Relaxed structures from a DFT study of a Si dangling bond (backed by two Ge and one O) near the interface of HfO2/SiO2 on Si0.75Ge0.25(001) strained to Si

They can include metastable forms and reference structures, such as a clean host or a free molecule. Learned potentials proposed many of the starting structures, and made any amorphous part.

A reaction's end (FGe22H5Hf33O130Si100), relaxed in r2SCAN:
291
Lattice="10.8885 0 0 0 10.8885 0 1.0626 -0.3853 38.1647" pbc="T T T"
O 2.841 2.759 0.088
O 8.312 8.132 0.137
Si 4.051 3.851 0.238
Si 9.48 9.263 0.21
Si 1.591 1.743 0.337
Si 1.994 7.048 0.303
Si 4.066 9.381 0.284
Si 7.202 6.981 0.409
Si 7.505 1.797 0.49
Si 9.142 3.569 0.495
Ge 2.824 0.049 1.547
Si 0.243 8.13 1.511
Si 8.516 0.046 1.64
Si 5.679 2.763 1.618
Si 3.07 5.499 1.646
Ge 5.586 8.179 1.638
Ge 8.299 5.386 1.739
Ge 0.065 2.75 1.773
Si 4.292 1.367 2.945
Ge 1.557 4.205 3.005
Si 9.805 6.784 2.97
Si 1.519 9.516 2.978
Ge 7.019 9.61 2.975
Si 6.915 4.085 3.141
Si 4.334 6.802 3.116
Si 9.764 1.288 3.181
Si 5.612 0.036 4.38
Ge 2.931 2.73 4.364
Si 8.345 2.708 4.434
Si 0.2 5.502 4.441
Si 2.911 8.194 4.377
Ge 8.4 8.155 4.354
Si 5.649 5.467 4.52
Si 0.257 10.838 4.476
Si 1.587 1.362 5.809
Si 6.974 1.363 5.76
Si 4.256 4.1 5.791
Si 9.733 4.09 5.786
Si 1.564 6.848 5.762
Si 7.04 6.825 5.829
Si 4.284 9.543 5.775
Si 9.739 9.515 5.781
Ge 8.354 -0.002 7.143
Si 2.965 0.037 7.172
Si 0.208 2.727 7.165
Ge 5.61 2.713 7.151
Ge 2.904 5.476 7.167
Si 8.408 5.468 7.177
Ge 11.067 8.143 7.177
Si 5.655 8.189 7.172
Si 9.734 1.366 8.532
Ge 6.997 4.116 8.546
Ge 1.568 9.563 8.548
Si 4.291 1.366 8.592
Si 1.541 4.1 8.555
Si 4.314 6.815 8.552
Si 9.722 6.794 8.606
Si 7.007 9.531 8.568
Si 5.688 0.023 9.94
Si 11.034 -0.003 9.917
Si 2.946 2.788 9.908
Ge 8.355 2.695 9.955
Si 11.093 5.442 9.956
Si 5.63 5.464 9.951
Ge 2.959 8.17 9.962
Si 8.358 8.179 9.95
Si 1.55 1.391 11.14
Si 9.698 4.108 11.293
Si 1.558 6.801 11.334
Si 6.982 6.824 11.296
Si 4.37 9.557 11.295
Si 6.998 1.338 11.403
Si 4.306 4.108 11.365
Si 9.693 9.539 11.36
Ge 2.954 0.101 12.517
Ge 11.053 2.653 12.554
Si 2.972 5.527 12.711
Ge 8.33 5.468 12.702
Si 11.092 8.174 12.689
Si 8.332 -0.03 12.806
Si 5.657 2.725 12.77
Ge 5.678 8.185 12.757
Ge 1.559 4.066 13.894
Si 1.641 9.589 13.884
Si 4.283 1.324 14.086
Si 9.764 1.312 14.075
Si 9.74 6.842 14.087
Si 6.98 4.095 14.171
Si 4.231 6.904 14.194
Ge 7.029 9.517 14.358
Si 2.636 2.495 15.241
Si 10.915 5.204 15.243
Si 0.54 0.168 15.309
Si 8.707 2.96 15.332
Si 3.252 8.761 15.364
Si 5.048 10.41 15.412
Si 5.833 5.75 15.457
Si 8.248 7.825 15.634
O 1.565 1.367 15.753
O 9.813 4.094 15.811
O 7.058 6.742 15.896
H 0.795 5.814 16.348
O 3.063 3.297 16.586
O 8.17 2.185 16.669
O 11.179 10.235 16.714
H 5.287 -0.047 16.819
O 2.465 8.638 16.833
O 5.107 5.404 16.877
O 8.893 8.066 17.131
Si 1.266 9.353 17.688
Si 2.59 3.37 18.13
O 6.47 3.545 18.051
Si 7.853 2.708 18.167
O 1.064 3.963 18.241
O 10.028 5.897 18.166
Si 5.308 4.646 18.282
Si 9.78 7.487 18.369
O 11.211 8.24 18.39
O 2.683 1.891 18.75
O 9.222 3.456 18.662
O 3.822 4.211 18.801
Si 10.498 4.478 18.815
O 1.953 10.256 18.843
O 7.441 1.493 19.126
O 5.943 5.57 19.453
Si 2.06 0.748 19.688
O 8.994 7.725 19.797
O 0.558 1.273 20.048
O 6.662 10.062 20.141
Si 7.525 0.539 20.414
O 10.723 4.725 20.386
O 9.121 0.25 20.6
O 2.919 0.558 21.038
Si 6.379 5.178 20.966
Si 10.384 1.025 21.215
O 7.824 4.522 21.238
Si 9.187 7.981 21.391
Hf 5.992 8.789 21.468
O 5.275 4.146 21.594
O 6.376 6.651 21.671
O 10.356 8.947 21.745
O 7.066 1.203 21.806
O 3.242 5.743 21.819
Hf 9.71 4.455 21.992
O 4.142 8.217 22.045
O 10.022 2.408 22.062
O 9.315 6.571 22.245
O 7.847 8.562 22.218
O 2.841 3.127 22.323
Si 3.878 4.35 22.349
O 1.542 7.687 22.302
O 11.043 0.273 22.493
Si 3.003 7.17 22.526
O 5.388 10.263 22.732
Hf 3.136 1.023 22.949
O 11.283 4.802 23.309
Hf 0.684 9.221 23.281
O 2.575 9.941 23.447
Hf 7.572 6.625 23.495
Hf 6.568 0.838 23.694
O 4.893 1.947 23.74
O 1.582 1.803 23.9
O 3.829 4.585 24.007
O 6.46 4.996 23.977
Hf 10.424 1.533 24.115
O 8.849 4.85 24.112
O 8.396 1.971 24.165
O 3.334 7.188 24.201
O 5.87 7.601 24.203
Hf 1.835 3.817 24.338
Hf 4.429 9.176 24.276
O 11.45 7.81 24.811
Hf 10.416 6.016 24.9
O 10.617 10.59 24.882
O 8.717 7.434 24.955
Hf 5.028 5.908 25.142
O 6.205 10.133 25.05
O 3.702 0.328 25.207
Hf 7.488 3.593 25.17
O 10.988 3.064 25.419
O 1.37 5.466 25.63
O 6.568 1.657 25.705
Hf 4.531 2.188 25.881
O 2.706 3.001 26.069
O 5.573 3.998 26.084
Hf 2.145 7.303 26.163
O 3.7 8.759 26.175
O 6.685 6.255 26.488
O 3.753 6.009 26.669
O 8.589 9.747 26.682
O 9.781 5.98 26.775
Hf 6.805 -0.27 26.916
Hf 10.505 10.414 26.935
O 1.439 0.764 27
Hf 8.284 7.563 26.952
O 1.257 9.104 27.012
Hf 3.004 10.462 27.042
O 7.974 3.744 27.065
O 9.904 1.444 27.18
Hf 0.928 2.707 27.324
O 4.668 0.874 27.508
O 6.477 8.799 27.723
Hf 6.49 4.903 28.057
O 1.936 6.891 28.223
O 9.95 7.919 28.198
O 7.247 1.112 28.347
O 10.368 3.899 28.365
Hf 8.852 2.484 28.52
O 2.216 3.796 28.493
O 4.891 3.643 28.61
Hf 3.366 5.463 28.653
O 8.012 6.142 28.713
Hf 9.947 5.84 28.926
O 5.212 6.382 29.014
O 2.771 9.672 28.993
O 10.595 10.323 29.013
Hf 0.816 8.498 29.12
Hf 5.579 1.849 29.364
O 0.918 1.861 29.482
O 7.278 3.447 29.57
Hf 5.757 8.323 29.565
O 5.38 10.471 29.81
O 3.71 1.482 30.064
O 11.096 6.921 30.272
O 9.264 1.869 30.418
Hf 2.347 2.958 30.375
O 7.4 8.2 30.496
O 2.958 5.08 30.556
Hf 10.876 0.498 30.711
Hf 3.556 10.333 30.654
O 9.528 4.67 30.909
O 0.93 9.38 31.009
O 4.43 8.497 31.102
O 5.834 2.449 31.413
Hf 7.925 3.233 31.55
O 1.901 0.935 31.741
O 1.054 3.717 31.796
Si 10.579 4.523 32.123
Si 7.763 8.396 32.061
O 7.045 4.897 32.23
O 3.478 3.323 32.272
O 9.228 7.843 32.314
Hf 11.226 7.885 32.303
O 7.541 9.954 32.412
O 9.937 0.132 32.456
O 2.423 7.233 32.452
Hf 2.539 5.215 32.618
Si 4.82 2.558 32.685
O 7.819 1.697 32.788
O 11.25 5.828 32.788
O 3.024 9.828 32.778
O 6.569 7.576 32.885
Si 8.451 0.245 33.072
Si 2.648 0.468 33.117
O 4.253 1.03 33.082
O 4.736 5.991 33.117
O 9.761 3.598 33.221
Si 6.387 5.946 33.235
Hf 4.104 8.022 33.198
H 5.03 -0.223 33.757
O 5.433 3.276 34.011
O 11.192 8.725 34.099
F 5.261 9.779 34.096
O 1.885 0.788 34.462
O 2.45 5.165 34.582
O 8.271 0.048 34.692
O 7.185 5.821 34.654
Si 9.97 3.432 34.881
O 3.395 7.591 35.006
O 11.497 2.889 35.229
O 8.777 2.494 35.408
O 9.627 4.905 35.436
O 9.246 7.463 35.394
O 3.483 2.511 35.489
Si 5.109 2.769 35.543
Si 10.749 8.121 35.52
Si 1.939 1.959 35.595
Si 8.479 6.053 35.618
Si 2.422 6.415 35.605
Si 7.806 1.217 35.705
O 6.184 1.525 35.652
O 11.798 6.941 35.868
O 5.452 3.758 36.792
O 10.819 9.187 36.778
O 1.847 1.259 37.052
O 2.82 5.842 37.079
O 7.857 5.981 37.118
O 8.123 0.759 37.211
H 5.78 9.569 37.242
H 10.705 3.621 37.344
O 4.016 7.894 37.978

A reaction's end (FGe22H5Hf33O130Si100), relaxed in r2SCAN:
291
Lattice="10.8885 0 0 0 10.8885 0 1.0626 -0.3853 38.1647" pbc="T T T"
O 2.846 2.762 0.075
O 8.318 8.127 0.136
Si 4.053 3.858 0.221
Si 9.48 9.266 0.205
Si 1.596 1.747 0.312
Si 2.007 7.051 0.297
Si 7.216 6.969 0.407
Si 4.094 9.347 0.353
Si 7.511 1.8 0.488
Si 9.153 3.565 0.492
Ge 2.833 0.058 1.531
Si 0.253 8.135 1.5
Si 8.516 0.044 1.637
Si 5.683 2.769 1.606
Si 3.074 5.496 1.643
Ge 8.315 5.381 1.739
Ge 5.612 8.141 1.677
Ge 0.076 2.741 1.766
Si 4.302 1.369 2.937
Ge 1.564 4.198 3
Si 9.82 6.784 2.965
Si 1.532 9.515 2.969
Ge 7.034 9.606 2.985
Si 6.923 4.082 3.137
Si 4.337 6.777 3.133
Si 9.773 1.281 3.176
Si 5.619 0.034 4.377
Ge 2.941 2.726 4.361
Si 8.353 2.703 4.428
Si 0.209 5.498 4.437
Si 2.918 8.19 4.375
Ge 8.417 8.152 4.357
Si 5.66 5.451 4.529
Si 0.268 10.833 4.471
Si 1.596 1.359 5.806
Si 6.983 1.359 5.758
Si 4.265 4.089 5.796
Si 9.74 4.087 5.782
Si 1.572 6.844 5.761
Si 7.05 6.821 5.828
Si 4.292 9.54 5.772
Si 9.754 9.51 5.782
Ge 8.364 -0.006 7.14
Si 2.972 0.033 7.17
Si 0.215 2.724 7.162
Ge 5.619 2.704 7.154
Ge 2.913 5.472 7.166
Si 8.416 5.463 7.175
Ge 11.077 8.137 7.178
Si 5.664 8.186 7.169
Si 9.742 1.362 8.53
Ge 7.005 4.112 8.546
Si 4.322 6.811 8.55
Ge 1.576 9.559 8.548
Si 4.298 1.359 8.594
Si 1.548 4.096 8.553
Si 9.729 6.789 8.605
Si 7.015 9.527 8.566
Si 5.696 0.018 9.939
Si 11.042 -0.006 9.916
Si 2.953 2.784 9.906
Si 8.365 8.174 9.949
Ge 8.364 2.691 9.954
Si 11.1 5.437 9.955
Si 5.637 5.46 9.95
Ge 2.968 8.166 9.961
Si 1.557 1.387 11.14
Si 9.706 4.104 11.292
Si 1.566 6.797 11.332
Si 6.989 6.82 11.295
Si 4.378 9.553 11.295
Si 7.005 1.334 11.402
Si 4.313 4.104 11.363
Si 9.7 9.535 11.358
Ge 2.962 0.097 12.516
Ge 11.059 2.649 12.554
Si 2.979 5.523 12.71
Ge 8.337 5.465 12.701
Si 11.099 8.17 12.688
Si 8.339 -0.034 12.805
Si 5.664 2.721 12.769
Ge 5.685 8.18 12.756
Ge 1.565 4.062 13.894
Si 1.648 9.586 13.883
Si 4.29 1.321 14.086
Si 9.77 1.309 14.075
Si 9.746 6.839 14.086
Si 6.985 4.092 14.169
Si 4.237 6.901 14.194
Ge 7.036 9.513 14.357
Si 2.642 2.492 15.24
Si 10.921 5.201 15.243
Si 0.546 0.165 15.308
Si 8.712 2.958 15.331
Si 3.258 8.759 15.364
Si 5.055 10.407 15.411
Si 5.839 5.748 15.456
Si 8.254 7.823 15.634
O 1.571 1.363 15.751
O 9.819 4.09 15.809
O 7.064 6.738 15.895
H 0.801 5.811 16.348
O 3.067 3.294 16.586
O 8.174 2.183 16.668
O 11.185 10.233 16.713
H 5.294 -0.05 16.818
O 2.471 8.637 16.833
O 5.111 5.401 16.875
O 8.899 8.066 17.129
Si 1.272 9.351 17.688
Si 2.593 3.369 18.131
O 6.474 3.544 18.051
Si 7.857 2.707 18.166
O 1.067 3.963 18.24
O 10.03 5.897 18.165
Si 5.312 4.645 18.281
Si 9.785 7.486 18.369
O 11.218 8.237 18.389
O 9.225 3.455 18.66
O 2.683 1.891 18.751
O 3.826 4.21 18.801
Si 10.502 4.477 18.815
O 1.957 10.255 18.843
O 7.445 1.492 19.124
O 5.947 5.571 19.45
Si 2.061 0.746 19.689
O 9 7.728 19.796
O 0.559 1.268 20.05
O 6.66 10.065 20.143
Si 7.525 0.54 20.415
O 10.726 4.726 20.386
O 9.12 0.25 20.603
O 2.921 0.56 21.04
Si 6.383 5.183 20.965
Si 10.383 1.026 21.217
O 7.827 4.525 21.236
Si 9.192 7.984 21.39
Hf 5.993 8.793 21.474
O 5.279 4.15 21.593
O 6.379 6.655 21.669
O 10.362 8.948 21.747
O 7.066 1.207 21.805
O 3.245 5.749 21.822
Hf 9.712 4.457 21.991
O 4.141 8.223 22.038
O 10.024 2.41 22.06
O 9.318 6.574 22.243
O 7.852 8.565 22.217
O 2.847 3.132 22.324
Si 3.883 4.357 22.349
O 1.542 7.688 22.311
O 11.039 0.274 22.497
Si 3.007 7.177 22.528
O 5.385 10.27 22.737
Hf 3.142 1.025 22.949
O 11.286 4.807 23.305
Hf 0.687 9.226 23.285
Hf 7.576 6.63 23.494
O 2.578 9.946 23.45
Hf 6.572 0.843 23.694
O 4.897 1.951 23.742
O 1.584 1.806 23.893
O 3.834 4.592 24.007
O 6.463 5.002 23.977
Hf 10.428 1.532 24.118
O 8.853 4.857 24.11
O 8.402 1.975 24.164
O 3.34 7.199 24.204
O 5.873 7.61 24.197
Hf 1.839 3.821 24.332
Hf 4.431 9.187 24.286
O 11.455 7.821 24.82
Hf 10.423 6.025 24.893
O 8.723 7.446 24.947
O 10.628 10.593 24.892
Hf 5.032 5.916 25.141
O 6.212 10.141 25.051
O 3.708 0.33 25.214
Hf 7.495 3.599 25.17
O 10.992 3.066 25.416
O 1.373 5.473 25.626
O 6.574 1.665 25.704
Hf 4.535 2.192 25.878
O 2.71 3.003 26.057
O 5.58 4.005 26.087
Hf 2.149 7.309 26.168
O 3.708 8.765 26.188
O 6.692 6.266 26.479
O 3.752 6.016 26.665
O 8.594 9.762 26.68
O 9.782 5.988 26.767
Hf 6.81 -0.253 26.917
Hf 8.29 7.58 26.942
Hf 10.513 10.412 26.946
O 1.447 0.768 27.004
O 1.273 9.112 27.026
O 7.988 3.751 27.062
Hf 3.011 10.466 27.061
O 9.915 1.445 27.188
Hf 0.931 2.707 27.315
O 4.684 0.881 27.508
O 6.487 8.808 27.716
Hf 6.502 4.909 28.047
O 1.936 6.895 28.228
O 9.965 7.938 28.178
O 7.259 1.126 28.348
O 10.382 3.907 28.357
Hf 8.869 2.489 28.533
O 2.233 3.783 28.475
O 4.897 3.662 28.608
Hf 3.371 5.463 28.649
O 8.015 6.166 28.704
Hf 9.947 5.848 28.908
O 5.215 6.382 29.005
O 2.763 9.712 29.023
O 10.611 10.327 29.029
Hf 0.825 8.504 29.135
Hf 5.59 1.874 29.359
O 0.913 1.861 29.496
Hf 5.756 8.321 29.548
O 7.291 3.464 29.558
O 5.402 10.477 29.814
O 3.721 1.501 30.047
O 11.059 6.93 30.271
O 9.269 1.876 30.428
Hf 2.346 2.96 30.355
O 2.895 5.105 30.535
O 7.373 8.193 30.524
Hf 10.889 0.484 30.737
Hf 3.598 10.357 30.674
O 9.527 4.663 30.89
O 0.906 9.355 31.042
O 4.396 8.466 31.051
O 5.841 2.498 31.392
Hf 7.918 3.24 31.549
O 1.936 0.855 31.742
O 1.043 3.682 31.805
Si 10.565 4.499 32.108
Si 7.699 8.398 32.094
O 3.491 3.374 32.224
O 7.059 4.924 32.228
Hf 11.152 7.863 32.298
O 9.871 0.084 32.428
O 2.382 7.207 32.413
O 9.16 7.838 32.362
O 7.45 9.947 32.459
Hf 2.504 5.179 32.611
Si 4.82 2.592 32.666
O 7.797 1.699 32.778
O 11.223 5.808 32.776
O 3.182 9.833 32.849
O 6.487 7.585 32.91
O 4.247 1.108 33.031
Si 8.397 0.239 33.072
Si 2.729 0.474 33.137
O 4.707 5.94 33.095
Hf 4.037 7.951 33.12
O 9.74 3.584 33.206
Si 6.357 5.933 33.242
O 5.43 3.31 33.999
O 11.19 8.705 34.095
O 1.883 0.805 34.434
O 2.42 5.17 34.575
O 8.253 0.055 34.695
O 7.163 5.832 34.659
Si 9.958 3.431 34.869
O 3.385 7.587 34.971
O 11.487 2.894 35.214
O 8.768 2.5 35.401
O 9.616 4.908 35.413
O 9.239 7.462 35.399
O 3.474 2.537 35.475
Si 5.103 2.789 35.526
Si 10.742 8.119 35.523
Si 1.937 1.967 35.572
Si 8.467 6.053 35.614
Si 2.416 6.421 35.596
Si 7.794 1.226 35.708
O 6.182 1.557 35.665
H 3.717 10.098 35.707
H 4.324 10.527 35.683
O 11.796 6.946 35.885
O 5.437 3.784 36.779
O 10.813 9.193 36.773
O 1.844 1.27 37.034
O 2.843 5.859 37.065
O 7.86 5.971 37.119
O 8.139 0.771 37.208
F 5.938 9.531 37.245
H 10.711 3.622 37.34
O 4.052 7.896 37.99

A reaction's end (FGe22H5Hf33O130Si100), relaxed in r2SCAN:
291
Lattice="10.8885 0 0 0 10.8885 0 1.0626 -0.3853 38.1647" pbc="T T T"
O 2.862 2.732 0.071
O 8.256 8.169 0.118
Si 4.043 3.854 0.235
Si 3.964 9.302 0.162
Si 9.454 9.27 0.214
Si 1.595 1.736 0.329
Si 1.873 6.951 0.334
F 5.649 10.826 0.346
Si 7.185 6.98 0.4
Si 7.598 1.918 0.52
Si 9.217 3.656 0.498
Ge 2.806 0.005 1.489
Si 0.174 8.1 1.536
Si 8.508 0.072 1.639
Si 5.693 2.789 1.612
Ge 5.509 8.146 1.57
Si 3.03 5.46 1.664
Ge 0.085 2.747 1.782
Ge 8.29 5.415 1.758
Si 4.278 1.347 2.895
Ge 6.968 9.594 2.916
Ge 1.546 4.185 3.041
Si 9.765 6.792 3.015
Si 1.495 9.505 2.952
Si 6.905 4.101 3.146
Si 4.306 6.789 3.099
Si 9.761 1.293 3.183
Si 5.591 0.027 4.348
Ge 2.933 2.699 4.357
Si 8.332 2.711 4.431
Si 2.888 8.19 4.359
Ge 8.347 8.173 4.352
Si 0.181 5.497 4.455
Si 5.626 5.473 4.517
Si 0.248 10.829 4.466
Si 6.953 1.353 5.739
Si 1.576 1.349 5.806
Si 4.244 4.088 5.782
Si 9.715 4.086 5.793
Si 1.551 6.849 5.759
Si 7.011 6.829 5.832
Si 4.265 9.54 5.756
Si 9.714 9.517 5.769
Ge 8.336 0 7.134
Ge 5.598 2.705 7.141
Si 2.951 0.027 7.167
Si 11.084 2.72 7.161
Ge 2.89 5.469 7.158
Si 8.386 5.468 7.174
Ge 11.045 8.142 7.166
Si 5.63 8.192 7.169
Si 9.718 1.363 8.527
Si 1.527 4.096 8.549
Ge 6.98 4.11 8.541
Si 4.295 6.81 8.546
Ge 1.549 9.557 8.542
Si 4.276 1.361 8.585
Si 9.704 6.793 8.6
Si 6.989 9.53 8.561
Si 5.673 0.021 9.935
Si 11.018 -0.006 9.912
Si 2.932 2.784 9.901
Si 11.077 5.439 9.95
Si 5.613 5.46 9.945
Si 8.341 8.177 9.944
Ge 8.342 2.693 9.951
Ge 2.94 8.164 9.957
Si 1.535 1.387 11.134
Si 9.685 4.105 11.289
Si 1.542 6.796 11.331
Si 6.967 6.82 11.29
Si 4.354 9.552 11.288
Si 6.985 1.335 11.399
Si 4.291 4.105 11.36
Si 9.677 9.536 11.355
Ge 2.939 0.097 12.511
Ge 11.04 2.651 12.55
Si 2.958 5.523 12.707
Ge 8.316 5.466 12.698
Si 11.077 8.172 12.685
Si 8.319 -0.032 12.802
Si 5.644 2.723 12.765
Ge 5.663 8.181 12.751
Ge 1.546 4.062 13.892
Si 1.627 9.586 13.881
Si 4.27 1.32 14.079
Si 9.752 1.31 14.072
Si 9.726 6.839 14.083
Si 6.967 4.092 14.167
Si 4.219 6.9 14.191
Ge 7.017 9.513 14.354
Si 2.626 2.492 15.237
Si 10.902 5.202 15.239
Si 0.529 0.167 15.307
Si 8.695 2.959 15.328
Si 3.24 8.758 15.358
Si 5.036 10.407 15.405
Si 5.823 5.748 15.454
Si 8.236 7.823 15.632
O 1.554 1.365 15.752
O 9.8 4.092 15.809
O 7.046 6.74 15.896
H 0.782 5.813 16.345
O 3.059 3.292 16.583
O 8.161 2.184 16.668
O 11.171 10.236 16.715
H 5.273 -0.049 16.813
O 2.457 8.637 16.831
O 5.101 5.398 16.877
O 8.884 8.061 17.13
Si 1.259 9.352 17.686
Si 2.587 3.368 18.127
O 6.467 3.544 18.06
Si 7.85 2.707 18.167
O 1.061 3.961 18.238
O 10.022 5.896 18.169
Si 5.304 4.645 18.282
Si 9.774 7.485 18.367
O 11.205 8.239 18.388
O 2.678 1.889 18.749
O 9.22 3.452 18.662
O 3.818 4.208 18.801
Si 10.496 4.475 18.812
O 1.947 10.253 18.844
O 7.442 1.491 19.127
O 5.938 5.572 19.453
Si 2.057 0.745 19.687
O 8.994 7.727 19.8
O 11.445 1.269 20.053
O 6.659 10.064 20.147
Si 7.524 0.54 20.416
O 10.725 4.721 20.385
O 9.119 0.247 20.606
O 2.918 0.558 21.038
Si 6.383 5.181 20.963
Si 10.382 1.024 21.219
O 7.828 4.525 21.235
Si 9.192 7.982 21.392
Hf 5.995 8.79 21.475
O 5.282 4.147 21.596
O 6.38 6.652 21.673
O 7.067 1.206 21.808
O 3.248 5.747 21.825
O 10.363 8.944 21.75
Hf 9.712 4.454 21.99
O 4.144 8.221 22.046
O 10.024 2.407 22.065
O 9.32 6.571 22.246
O 7.853 8.562 22.221
O 2.85 3.131 22.326
O 1.546 7.686 22.314
Si 3.887 4.355 22.351
O 11.038 0.271 22.5
Si 3.01 7.174 22.532
O 5.389 10.267 22.74
Hf 3.145 1.022 22.945
O 11.288 4.803 23.306
Hf 0.69 9.225 23.287
Hf 7.578 6.626 23.495
O 2.582 9.945 23.453
Hf 6.576 0.839 23.696
O 4.899 1.946 23.745
O 1.588 1.802 23.893
O 3.838 4.589 24.01
O 6.467 4.996 23.981
Hf 10.432 1.529 24.12
O 8.856 4.853 24.114
O 8.405 1.971 24.169
O 3.342 7.196 24.208
O 5.876 7.604 24.203
Hf 1.843 3.817 24.331
Hf 4.435 9.183 24.289
O 11.458 7.82 24.823
Hf 10.427 6.023 24.892
O 8.726 7.443 24.949
O 10.634 10.592 24.897
Hf 5.036 5.911 25.144
O 6.218 10.136 25.055
O 3.715 0.324 25.222
Hf 7.5 3.596 25.174
O 10.998 3.061 25.419
O 1.377 5.47 25.625
O 6.578 1.661 25.707
Hf 4.539 2.186 25.88
O 2.715 3 26.058
O 5.584 4 26.095
Hf 2.153 7.306 26.168
O 3.714 8.76 26.192
O 6.697 6.261 26.485
O 3.756 6.013 26.667
O 8.601 9.76 26.683
O 9.787 5.985 26.767
Hf 6.816 -0.257 26.919
Hf 8.295 7.577 26.944
Hf 10.521 10.407 26.95
O 1.456 0.763 27.012
O 1.282 9.109 27.03
O 7.994 3.747 27.067
Hf 3.021 10.461 27.067
O 9.925 1.44 27.195
Hf 0.941 2.704 27.315
O 4.692 0.879 27.516
O 6.494 8.806 27.725
Hf 6.509 4.907 28.054
O 1.939 6.89 28.229
O 9.975 7.938 28.175
O 7.267 1.121 28.353
O 10.392 3.903 28.358
Hf 8.878 2.486 28.535
O 2.244 3.782 28.476
O 4.905 3.658 28.622
Hf 3.38 5.465 28.65
O 8.024 6.164 28.709
Hf 9.958 5.847 28.905
O 5.224 6.38 29.009
O 2.777 9.703 29.03
O 10.623 10.324 29.036
Hf 0.836 8.502 29.137
Hf 5.598 1.867 29.365
O 0.932 1.858 29.507
O 7.3 3.459 29.563
Hf 5.766 8.319 29.56
O 5.409 10.47 29.826
O 3.732 1.491 30.06
O 11.066 6.932 30.273
O 9.281 1.873 30.432
Hf 2.367 2.961 30.353
O 2.906 5.108 30.537
O 7.385 8.208 30.537
Hf 10.908 0.483 30.74
Hf 3.605 10.343 30.688
O 9.539 4.662 30.88
O 0.93 9.352 31.047
O 4.408 8.459 31.068
O 5.859 2.488 31.401
Hf 7.932 3.237 31.549
O 1.953 0.84 31.763
O 1.06 3.68 31.798
Si 10.583 4.501 32.092
Si 7.714 8.398 32.107
O 3.509 3.372 32.224
O 7.074 4.922 32.222
Hf 11.168 7.866 32.305
O 9.89 0.085 32.433
O 2.394 7.208 32.435
O 9.175 7.836 32.367
O 7.468 9.944 32.497
Hf 2.518 5.176 32.612
Si 4.835 2.59 32.673
O 7.816 1.704 32.797
O 11.239 5.808 32.765
O 6.503 7.583 32.92
O 3.213 9.825 32.881
O 4.263 1.108 33.048
Si 8.421 0.243 33.079
O 4.726 5.933 33.099
Si 2.75 0.466 33.155
O 9.763 3.587 33.194
Si 6.376 5.929 33.242
Hf 4.048 7.939 33.152
O 5.444 3.311 34.006
O 11.195 8.724 34.094
O 1.919 0.781 34.466
O 2.42 5.159 34.571
O 8.295 0.089 34.713
O 7.194 5.823 34.651
Si 10.003 3.465 34.852
O 3.415 7.546 35.004
O 11.513 2.893 35.2
O 8.795 2.562 35.405
O 9.673 4.945 35.384
O 9.245 7.484 35.395
O 3.491 2.531 35.48
Si 5.111 2.802 35.537
Si 10.753 8.136 35.524
Si 1.954 1.964 35.585
Si 8.497 6.061 35.605
Si 2.414 6.392 35.617
Si 7.828 1.296 35.672
O 6.213 1.577 35.675
O 11.804 6.96 35.871
O 5.436 3.792 36.791
O 10.814 9.198 36.782
H 5.447 9.256 36.947
O 1.839 1.284 37.047
O 2.753 5.761 37.084
O 7.896 5.943 37.106
O 8.182 0.843 37.2
H 10.767 3.707 37.34
H 7.253 -0.035 37.788
O 3.835 7.831 38.042
